Relaxed structures from a DFT study of MoO2(C2H4)I adsorbed on Mo(110)

They can include metastable forms and reference structures, such as a clean host or a free molecule. Learned potentials proposed many of the starting structures, and made any amorphous part.

A slab (C2H4IMo65O2), relaxed in rev-vdW-DF2 with the first 32 atoms held:
74
Lattice="10.9074 0 0 -3.6358 10.2836 0 0 0 22.5" pbc="T T F"
Mo 0 0 6
Mo 2.727 0 6
Mo 5.454 0 6
Mo 8.181 0 6
Mo -0.909 2.571 6
Mo 1.818 2.571 6
Mo 4.545 2.571 6
Mo 7.272 2.571 6
Mo -1.818 5.142 6
Mo 0.909 5.142 6
Mo 3.636 5.142 6
Mo 6.363 5.142 6
Mo -2.727 7.713 6
Mo 0 7.713 6
Mo 2.727 7.713 6
Mo 5.454 7.713 6
Mo 0.909 1.285 8.226
Mo 3.636 1.285 8.226
Mo 6.363 1.285 8.226
Mo 9.089 1.285 8.226
Mo 0 3.856 8.226
Mo 2.727 3.856 8.226
Mo 5.454 3.856 8.226
Mo 8.181 3.856 8.226
Mo -0.909 6.427 8.226
Mo 1.818 6.427 8.226
Mo 4.545 6.427 8.226
Mo 7.272 6.427 8.226
Mo -1.818 8.998 8.226
Mo 0.909 8.998 8.226
Mo 3.636 8.998 8.226
Mo 6.363 8.998 8.226
Mo 6.388 5.133 10.445
Mo 3.655 5.168 10.422
Mo 8.174 7.688 10.445
Mo 4.539 10.266 10.44
Mo 7.253 10.253 10.443
Mo 5.441 0.005 10.481
Mo -0.899 2.561 10.49
Mo 1.808 2.577 10.487
Mo 4.566 2.585 10.45
Mo 7.281 2.566 10.478
Mo -1.792 5.123 10.498
Mo 0.916 5.163 10.46
Mo -0.009 7.718 10.481
Mo 2.702 7.739 10.46
Mo 5.452 7.712 10.466
Mo -0.915 10.281 10.46
Mo 2.781 3.932 12.512
Mo 4.569 6.441 12.526
Mo 0.908 1.242 12.644
Mo 6.4 1.211 12.569
Mo 9.135 1.269 12.647
Mo 8.094 3.872 12.634
Mo -0.994 6.444 12.6
Mo 7.247 6.415 12.62
Mo -1.815 9.015 12.639
Mo 0.94 8.954 12.644
Mo 3.627 8.989 12.615
Mo 6.373 9.006 12.588
Mo 3.669 1.305 12.724
Mo 5.453 3.804 12.69
Mo 1.755 6.415 12.682
Mo -0.026 3.822 12.946
O 3.933 3.006 14.019
O 1.601 4.794 14.008
C 9.269 2.833 14.384
Mo 1.883 2.724 14.518
H 9.01 1.734 14.623
H 8.378 3.434 14.746
C -0.38 3.247 15.046
I 2.579 0.029 15.139
H 0.107 2.369 15.584
H -0.434 4.13 15.698

A slab (C2H4IMo65O2), relaxed in rev-vdW-DF2 with the first 32 atoms held:
74
Lattice="10.9074 0 0 -3.6358 10.2836 0 0 0 22.5" pbc="T T F"
Mo 0 0 6
Mo 2.727 0 6
Mo 5.454 0 6
Mo 8.181 0 6
Mo -0.909 2.571 6
Mo 1.818 2.571 6
Mo 4.545 2.571 6
Mo 7.272 2.571 6
Mo -1.818 5.142 6
Mo 0.909 5.142 6
Mo 3.636 5.142 6
Mo 6.363 5.142 6
Mo -2.727 7.713 6
Mo 0 7.713 6
Mo 2.727 7.713 6
Mo 5.454 7.713 6
Mo 0.909 1.285 8.226
Mo 3.636 1.285 8.226
Mo 6.363 1.285 8.226
Mo 9.089 1.285 8.226
Mo 0 3.856 8.226
Mo 2.727 3.856 8.226
Mo 5.454 3.856 8.226
Mo 8.181 3.856 8.226
Mo -0.909 6.427 8.226
Mo 1.818 6.427 8.226
Mo 4.545 6.427 8.226
Mo 7.272 6.427 8.226
Mo -1.818 8.998 8.226
Mo 0.909 8.998 8.226
Mo 3.636 8.998 8.226
Mo 6.363 8.998 8.226
Mo 4.575 2.591 10.434
Mo 7.295 2.586 10.439
Mo 8.159 7.683 10.416
Mo 2.73 0 10.481
Mo 5.455 0.012 10.464
Mo 8.171 0.011 10.486
Mo -0.887 2.557 10.486
Mo 1.824 2.565 10.493
Mo -1.793 5.122 10.451
Mo 3.63 5.145 10.457
Mo 6.357 5.147 10.461
Mo 0.91 5.156 10.46
Mo -0.007 7.693 10.461
Mo 2.718 7.731 10.484
Mo 5.416 7.726 10.453
Mo 7.252 10.278 10.463
Mo 7.262 6.407 12.53
Mo -1.886 8.899 12.526
Mo 6.379 1.288 12.644
Mo 3.672 1.362 12.638
Mo 9.033 1.382 12.617
Mo -0.049 3.885 12.639
Mo 2.749 3.863 12.601
Mo 5.449 3.866 12.577
Mo 8.154 3.905 12.603
Mo 1.898 6.38 12.59
Mo 4.547 6.458 12.623
Mo 3.67 8.979 12.638
Mo -0.867 6.44 12.696
Mo 0.887 8.973 12.719
Mo 6.342 9.056 12.667
Mo 0.979 1.319 12.88
O -0.605 8.133 14.011
O -3.114 9.766 13.993
C -0.048 2.34 14.545
Mo -1.09 10.22 14.462
H -0.165 3.458 14.709
H 9.958 1.873 14.991
I 5.284 0.252 15.123
C 1.265 1.84 15.114
H 1.926 2.649 15.441
H 1.081 1.107 15.932

A slab (C2H4IMo65O2), relaxed in rev-vdW-DF2 with the first 32 atoms held:
74
Lattice="10.9074 0 0 -3.6358 10.2836 0 0 0 22.5" pbc="T T F"
Mo 0 0 6
Mo 2.727 0 6
Mo 5.454 0 6
Mo 8.181 0 6
Mo -0.909 2.571 6
Mo 1.818 2.571 6
Mo 4.545 2.571 6
Mo 7.272 2.571 6
Mo -1.818 5.142 6
Mo 0.909 5.142 6
Mo 3.636 5.142 6
Mo 6.363 5.142 6
Mo -2.727 7.713 6
Mo 0 7.713 6
Mo 2.727 7.713 6
Mo 5.454 7.713 6
Mo 0.909 1.285 8.226
Mo 3.636 1.285 8.226
Mo 6.363 1.285 8.226
Mo 9.089 1.285 8.226
Mo 0 3.856 8.226
Mo 2.727 3.856 8.226
Mo 5.454 3.856 8.226
Mo 8.181 3.856 8.226
Mo -0.909 6.427 8.226
Mo 1.818 6.427 8.226
Mo 4.545 6.427 8.226
Mo 7.272 6.427 8.226
Mo -1.818 8.998 8.226
Mo 0.909 8.998 8.226
Mo 3.636 8.998 8.226
Mo 6.363 8.998 8.226
Mo -1.799 5.165 10.43
Mo 2.724 7.688 10.444
Mo -0.92 10.265 10.435
Mo 1.797 10.255 10.431
Mo 8.177 0 10.473
Mo 10.885 0.011 10.496
Mo -0.893 2.592 10.463
Mo 1.833 2.563 10.494
Mo 4.547 2.556 10.46
Mo 7.267 2.578 10.464
Mo 0.943 5.121 10.469
Mo 3.64 5.128 10.488
Mo 6.37 5.169 10.456
Mo 0.001 7.704 10.466
Mo 5.451 7.713 10.482
Mo 8.159 7.737 10.457
Mo 8.234 3.923 12.54
Mo -0.903 6.436 12.536
Mo 0.988 1.222 12.574
Mo 6.359 1.241 12.625
Mo 1.81 6.394 12.629
Mo 4.466 6.495 12.591
Mo -1.807 8.976 12.624
Mo 0.897 9.003 12.573
Mo 3.616 9.019 12.625
Mo 3.677 1.275 12.653
Mo -0.027 3.76 12.706
Mo 2.688 3.884 12.662
Mo 5.472 3.874 12.695
Mo 7.24 6.418 12.698
Mo 6.444 8.965 12.689
Mo 9.053 1.222 12.796
O 9.34 2.971 14.046
O 6.957 4.746 14.014
Mo 7.243 2.692 14.482
C 9.386 0.038 14.616
C 7.91 0.296 14.577
H 3.653 9.635 14.712
H 5.994 9.228 14.777
I 4.409 2.655 15.116
H 9.973 0.618 15.341
H 7.545 0.915 15.48

A slab (C2H4IMo65O2), relaxed in rev-vdW-DF2 with the first 32 atoms held:
74
Lattice="10.9074 0 0 -3.6358 10.2836 0 0 0 22.5" pbc="T T F"
Mo 0 0 6
Mo 2.727 0 6
Mo 5.454 0 6
Mo 8.181 0 6
Mo -0.909 2.571 6
Mo 1.818 2.571 6
Mo 4.545 2.571 6
Mo 7.272 2.571 6
Mo -1.818 5.142 6
Mo 0.909 5.142 6
Mo 3.636 5.142 6
Mo 6.363 5.142 6
Mo -2.727 7.713 6
Mo 0 7.713 6
Mo 2.727 7.713 6
Mo 5.454 7.713 6
Mo 0.909 1.285 8.226
Mo 3.636 1.285 8.226
Mo 6.363 1.285 8.226
Mo 9.089 1.285 8.226
Mo 0 3.856 8.226
Mo 2.727 3.856 8.226
Mo 5.454 3.856 8.226
Mo 8.181 3.856 8.226
Mo -0.909 6.427 8.226
Mo 1.818 6.427 8.226
Mo 4.545 6.427 8.226
Mo 7.272 6.427 8.226
Mo -1.818 8.998 8.226
Mo 0.909 8.998 8.226
Mo 3.636 8.998 8.226
Mo 6.363 8.998 8.226
Mo 5.442 0.009 10.447
Mo 1.841 2.617 10.424
Mo 4.556 2.589 10.447
Mo 0.911 5.155 10.449
Mo -0.898 10.271 10.437
Mo 10.005 2.54 10.477
Mo 7.281 2.573 10.479
Mo -1.809 5.129 10.5
Mo 6.362 5.143 10.452
Mo 3.644 5.155 10.479
Mo -0.01 7.709 10.468
Mo 2.735 7.73 10.457
Mo 5.454 7.687 10.464
Mo 8.168 7.696 10.467
Mo 7.243 10.245 10.457
Mo 4.542 10.254 10.458
Mo 1.02 1.302 12.517
Mo 6.331 1.272 12.592
Mo 2.76 3.819 12.621
Mo 5.464 3.859 12.614
Mo 1.798 6.413 12.605
Mo 4.573 6.416 12.598
Mo 7.268 6.446 12.617
Mo 0.931 8.995 12.603
Mo 3.613 8.978 12.565
Mo 3.696 1.232 12.654
Mo 8.949 1.259 12.707
Mo 0.052 3.919 12.749
Mo 8.112 3.913 12.658
Mo -0.913 6.441 12.652
Mo -1.755 8.95 12.658
Mo 6.396 9.056 12.732
O 9.333 2.986 14.012
O 9.69 0.077 14.32
Mo -0.061 1.698 14.516
C 0.545 5.444 14.464
C 1.114 4.05 14.648
H 1.381 6.206 14.639
H 2.233 4.064 14.79
I 2.351 0.213 15.13
H -0.256 5.741 15.163
H 0.732 3.514 15.568

A slab (C2H4IMo65O2), relaxed in rev-vdW-DF2 with the first 32 atoms held:
74
Lattice="10.9074 0 0 -3.6358 10.2836 0 0 0 22.5" pbc="T T F"
Mo 0 0 6
Mo 2.727 0 6
Mo 5.454 0 6
Mo 8.181 0 6
Mo -0.909 2.571 6
Mo 1.818 2.571 6
Mo 4.545 2.571 6
Mo 7.272 2.571 6
Mo -1.818 5.142 6
Mo 0.909 5.142 6
Mo 3.636 5.142 6
Mo 6.363 5.142 6
Mo -2.727 7.713 6
Mo 0 7.713 6
Mo 2.727 7.713 6
Mo 5.454 7.713 6
Mo 0.909 1.285 8.226
Mo 3.636 1.285 8.226
Mo 6.363 1.285 8.226
Mo 9.089 1.285 8.226
Mo 0 3.856 8.226
Mo 2.727 3.856 8.226
Mo 5.454 3.856 8.226
Mo 8.181 3.856 8.226
Mo -0.909 6.427 8.226
Mo 1.818 6.427 8.226
Mo 4.545 6.427 8.226
Mo 7.272 6.427 8.226
Mo -1.818 8.998 8.226
Mo 0.909 8.998 8.226
Mo 3.636 8.998 8.226
Mo 6.363 8.998 8.226
Mo 4.56 2.595 10.426
Mo 0.901 5.145 10.445
Mo 6.373 5.128 10.427
Mo 8.148 7.678 10.411
Mo 2.743 0.012 10.489
Mo 5.441 0.017 10.476
Mo -0.878 2.551 10.478
Mo 1.843 2.57 10.474
Mo 7.285 2.572 10.463
Mo 9.09 5.137 10.462
Mo 3.644 5.151 10.47
Mo -0.014 7.719 10.457
Mo 2.696 7.734 10.472
Mo 5.447 7.707 10.476
Mo -3.632 10.275 10.467
Mo 4.55 10.276 10.453
Mo -1.849 8.932 12.518
Mo 6.426 1.231 12.579
Mo 9.086 1.269 12.607
Mo 5.494 3.822 12.592
Mo 8.172 3.84 12.612
Mo -0.005 3.86 12.608
Mo 2.67 3.913 12.592
Mo -0.871 6.389 12.582
Mo 1.805 6.416 12.599
Mo 4.518 6.437 12.572
Mo 7.302 6.397 12.589
Mo 3.626 8.998 12.616
Mo 6.297 9.02 12.632
Mo 3.721 1.379 12.694
Mo 0.854 1.319 12.894
Mo 0.928 8.947 12.921
C 4.02 3.083 14.284
H 4.971 3.643 14.592
Mo -0.951 10.238 14.57
H 3.182 3.756 14.654
O 1.092 1.035 14.792
O 0.542 9.043 14.817
I 7.648 8.021 14.937
C 3.959 1.769 15.031
H 4.938 1.418 15.387
H 3.266 1.869 15.89
